Relaxed structures: BeCu2ZrS4

The Cu and Zr atoms of BeCu2ZrS4 were arranged in different patterns on the sites that they share. All patterns used one cell of 16 atoms with 6 of these sites, and the atoms and the lattice relaxed.

BeCu2ZrS4 (Fmm2), relaxed in HSE06 (VASP):
{"group": "Fmm2", "cell": {"a": 7.58, "b": 7.582, "c": 10.338}, "sites": [["Be", "4a", 0, 0, 0], ["Cu", "8b", 0.25, 0.25, 0.25], ["S", "8c", 0, 0.2253, 0.8785], ["S", "8d", 0.2252, 0, 0.1215], ["Zr", "4a", 0, 0, 0.5]]}

BeCu2ZrS4 (Fmm2), relaxed in PBEsol (VASP):
{"group": "Fmm2", "cell": {"a": 7.549, "b": 7.553, "c": 10.022}, "sites": [["Be", "4a", 0, 0, 0], ["Cu", "8b", 0.25, 0.25, 0.25], ["S", "8c", 0, 0.2237, 0.8751], ["S", "8d", 0.2238, 0, 0.1249], ["Zr", "4a", 0, 0, 0.4999]]}

BeCu2ZrS4 (Fmm2), relaxed in r2SCAN (VASP):
{"group": "Fmm2", "cell": {"a": 7.586, "b": 7.589, "c": 10.2}, "sites": [["Be", "4a", 0, 0, 0], ["Cu", "8b", 0.25, 0.25, 0.2499], ["S", "8c", 0, 0.2246, 0.8759], ["S", "8d", 0.2246, 0, 0.1242], ["Zr", "4a", 0, 0, 0.5]]}

BeCu2ZrS4 (C2), relaxed in HSE06 (VASP):
{"group": "C2", "cell": {"a": 7.474, "b": 10.694, "c": 5.286, "beta": 134.99}, "sites": [["Be", "2a", 0, 0.0001, 0], ["Cu", "2a", 0, 0.4998, 0], ["Cu", "2b", 0, 0.75, 0.5], ["S", "4c", 0.2235, 0.8865, 0.4629], ["S", "4c", 0.2394, 0.1135, 0.0158], ["Zr", "2b", 0, 0.25, 0.5]]}

BeCu2ZrS4 (C2), relaxed in PBEsol (VASP):
{"group": "C2", "cell": {"a": 7.337, "b": 10.672, "c": 5.189, "beta": 134.99}, "sites": [["Be", "2a", 0, 0, 0], ["Cu", "2a", 0, 0.5, 0], ["Cu", "2b", 0, 0.75, 0.5], ["S", "4c", 0.2224, 0.8873, 0.4698], ["S", "4c", 0.2475, 0.1127, 0.0251], ["Zr", "2b", 0, 0.25, 0.5]]}

BeCu2ZrS4 (C2), relaxed in r2SCAN (VASP):
{"group": "C2", "cell": {"a": 7.427, "b": 10.706, "c": 5.251, "beta": 134.98}, "sites": [["Be", "2a", 0, 0.9999, 0], ["Cu", "2a", 0, 0.5003, 0], ["Cu", "2b", 0, 0.2501, 0.5], ["S", "4c", 0.223, 0.1132, 0.4684], ["S", "4c", 0.2455, 0.8867, 0.0222], ["Zr", "2b", 0, 0.7499, 0.5]]}

BeCu2ZrS4 (Ama2), relaxed in PBEsol (VASP):
{"group": "Ama2", "cell": {"a": 7.343, "b": 8.608, "c": 8.721}, "sites": [["Be", "4b", 0.25, 0.2119, 0.7496], ["Cu", "4a", 0, 0, 0.4557], ["Cu", "4b", 0.25, 0.3311, 0.2276], ["S", "4b", 0.25, 0.0235, 0.9055], ["S", "4b", 0.25, 0.4488, 0.8197], ["S", "8c", 0.017, 0.2076, 0.6153], ["Zr", "4a", 0, 0, 0.1114]]}

BeCu2ZrS4 (Ama2), relaxed in r2SCAN (VASP):
{"group": "Ama2", "cell": {"a": 7.408, "b": 8.684, "c": 8.822}, "sites": [["Be", "4b", 0.25, 0.2147, 0.7481], ["Cu", "4a", 0, 0, 0.4566], ["Cu", "4b", 0.25, 0.3386, 0.2285], ["S", "4b", 0.25, 0.0277, 0.9064], ["S", "4b", 0.25, 0.4524, 0.8169], ["S", "8c", 0.016, 0.2078, 0.6176], ["Zr", "4a", 0, 0, 0.1084]]}

BeCu2ZrS4 (P1), relaxed in PBEsol (VASP):
16
Lattice="3.1075 3.1346 -4.4487 2.9328 2.9739 4.2659 5.1288 -5.1925 -0.0088" pbc="T T T"
S 7.197 -0.606 -3.671
S 4.587 2.024 -3.658
Cu 6.045 -1.763 -2.173
Cu 8.215 0.662 -2.097
Cu 5.663 3.045 -1.941
S 4.267 -0.73 -1.365
S 1.714 1.589 -1.303
S 9.413 -0.806 -0.78
S 6.789 1.641 -0.611
Be 0.616 0.572 0.036
Cu 2.89 2.891 0.129
Be 5.298 0.222 0.174
Zr 5.621 3.326 0.984
S 6.478 -1.022 1.351
S 4.027 1.346 1.429
Zr 5.581 0.287 3.258

BeCu2ZrS4 (P1), relaxed in r2SCAN (VASP):
16
Lattice="3.1467 3.1618 -4.4813 2.9803 3.0087 4.3109 5.1892 -5.2322 -0.008" pbc="T T T"
S 7.321 -0.612 -3.699
S 4.627 2.055 -3.706
Cu 6.116 -1.767 -2.22
Cu 8.311 0.676 -2.093
Cu 5.692 3.073 -1.956
S 4.333 -0.74 -1.373
S 1.736 1.624 -1.312
S 9.513 -0.827 -0.76
S 6.866 1.695 -0.615
Be 0.646 0.593 0.021
Be 5.366 0.213 0.18
Cu 2.93 2.896 0.156
Zr 5.69 3.383 1.005
S 6.54 -1.022 1.382
S 4.124 1.354 1.456
Zr 5.695 0.296 3.322
